Relaxed structures: Hg0.0625Cd0.9375Se/Zn0.875Cd0.125Te on GaSb(110)

Each layer is strained to the substrate's lattice, and an alloy is one quasirandom cell.

Bulk Zn0.875Cd0.125Te, strained in its (110) plane (2 Cd, 16 Te and 14 Zn atoms), relaxed in r2SCAN+rVV10:
32
Lattice="8.6394 0 0 0 12.218 0 0 0 8.7184" pbc="T T T"
Zn 0.023 0.032 1.105
Zn 4.294 0.027 1.109
Te 2.147 4.579 1.102
Te 6.491 4.607 1.09
Zn 0.015 6.091 1.109
Zn 4.302 6.09 1.11
Te 2.158 10.684 1.09
Te 6.477 10.779 1.189
Te 4.315 1.639 3.175
Zn 2.147 9.139 3.248
Zn 6.49 9.132 3.243
Te 0.015 1.552 3.269
Zn 2.143 3.086 3.254
Zn 6.506 3.093 3.253
Te 0 7.605 3.256
Te 4.318 7.627 3.268
Te 6.577 10.688 5.345
Zn 0.028 0.036 5.433
Cd 4.293 0.036 5.441
Te 2.16 4.548 5.439
Te 6.48 4.577 5.448
Zn 0.016 6.078 5.423
Zn 4.303 6.082 5.426
Te 2.064 10.593 5.452
Te 0 1.525 7.629
Zn 2.138 3.081 7.647
Zn 6.501 3.088 7.646
Te 0.092 7.517 7.633
Te 4.225 7.539 7.627
Te 4.32 1.614 7.731
Zn 2.145 9.14 7.652
Cd 6.489 9.149 7.653

A superlattice of the two layers (34 Cd, 2 Hg, 32 Se, 32 Te and 28 Zn atoms), relaxed in r2SCAN:
128
Lattice="8.6394 0 0 0 12.218 0 0 0 34.7679" pbc="T T T"
Se 6.481 4.464 1.041
Se 2.158 10.558 0.997
Hg 0.032 12.209 1.018
Se 2.143 4.435 1.06
Cd 0.004 5.984 1.149
Cd 4.299 5.977 1.101
Se 6.475 10.671 1.193
Cd 4.283 12.142 1.153
Cd 6.47 2.932 3.218
Cd 2.153 9.057 3.196
Se 4.303 1.42 3.33
Se 8.636 1.42 3.291
Cd 2.149 2.942 3.256
Se 4.31 7.515 3.258
Se 8.632 7.528 3.289
Cd 6.469 9.051 3.284
Se 2.15 4.479 5.417
Se 6.468 4.465 5.395
Cd 4.313 6.004 5.438
Se 2.15 10.557 5.391
Cd 8.632 12.092 5.441
Cd 8.625 5.999 5.453
Se 6.467 10.57 5.453
Cd 4.304 12.095 5.478
Se 4.309 1.421 7.621
Se 8.631 1.421 7.592
Cd 2.151 2.954 7.582
Cd 6.47 2.953 7.572
Se 4.31 7.515 7.611
Se 8.631 7.518 7.617
Cd 6.471 9.045 7.609
Cd 2.15 9.051 7.57
Se 6.471 4.467 9.749
Se 2.167 10.56 9.75
Se 2.151 4.469 9.754
Cd 4.311 6.001 9.786
Cd 8.631 5.998 9.787
Se 6.456 10.57 9.768
Cd 4.308 12.117 9.785
Hg 8.634 12.117 9.79
Se 4.315 1.417 11.949
Cd 2.157 2.948 11.913
Cd 6.473 2.95 11.914
Cd 2.154 9.043 11.917
Cd 6.476 9.038 11.918
Se 8.635 1.423 11.982
Se 4.314 7.508 11.965
Se 8.636 7.51 11.959
Se 2.16 4.466 14.084
Se 6.479 4.463 14.091
Cd 0 5.993 14.138
Cd 4.319 5.995 14.148
Se 2.158 10.571 14.082
Se 6.48 10.577 14.069
Cd 0.001 12.104 14.146
Cd 4.317 12.099 14.107
Cd 6.483 9.074 16.242
Se 0.007 1.41 16.328
Se 4.325 1.411 16.274
Cd 2.165 2.954 16.257
Cd 6.486 2.956 16.271
Se 0.009 7.546 16.296
Se 4.326 7.533 16.319
Cd 2.171 9.085 16.274
Zn 4.338 0.108 18.342
Zn 0.016 0.109 18.405
Te 2.169 4.737 18.428
Zn 0.018 6.242 18.361
Zn 4.342 6.233 18.397
Te 6.494 10.811 18.445
Te 6.508 4.729 18.452
Te 2.177 10.813 18.492
Te 4.339 1.752 20.406
Zn 2.158 3.202 20.55
Te 0.024 1.657 20.56
Zn 6.527 3.212 20.601
Te 0.009 7.709 20.558
Te 4.327 7.736 20.585
Zn 2.156 9.244 20.614
Zn 6.499 9.24 20.554
Te 6.576 10.807 22.647
Zn 0.031 0.15 22.736
Cd 4.291 0.167 22.693
Zn 0.025 6.183 22.728
Zn 4.302 6.186 22.737
Te 2.165 4.644 22.752
Te 6.484 4.686 22.787
Te 2.071 10.711 22.798
Te 0.003 1.635 24.934
Te 0.094 7.629 24.937
Te 4.23 7.647 24.937
Te 4.325 1.709 25.023
Zn 2.149 3.182 24.96
Zn 6.499 3.191 24.974
Zn 2.152 9.248 24.991
Cd 6.489 9.269 24.963
Zn 0.024 0.137 27.121
Zn 4.295 0.136 27.133
Te 2.148 4.683 27.137
Te 6.492 4.713 27.134
Zn 0.017 6.201 27.132
Zn 4.302 6.195 27.135
Te 2.16 10.795 27.139
Te 6.479 10.886 27.232
Te 4.318 1.744 29.204
Te 0.017 1.661 29.279
Zn 2.15 3.194 29.299
Zn 6.506 3.2 29.299
Te 0 7.72 29.278
Te 4.319 7.74 29.283
Zn 6.489 9.248 29.298
Zn 2.15 9.251 29.299
Zn 0.026 0.131 31.422
Zn 0.016 6.191 31.435
Zn 4.303 6.197 31.429
Te 6.574 10.786 31.422
Cd 4.292 0.145 31.473
Te 2.162 4.661 31.486
Te 6.478 4.69 31.493
Te 2.065 10.698 31.507
Te -0.001 1.675 33.569
Te 0.089 7.61 33.645
Te 4.229 7.648 33.618
Zn 2.153 3.201 33.709
Zn 6.484 3.21 33.703
Zn 2.142 9.227 33.706
Te 4.319 1.724 33.764
Cd 6.495 9.257 33.752
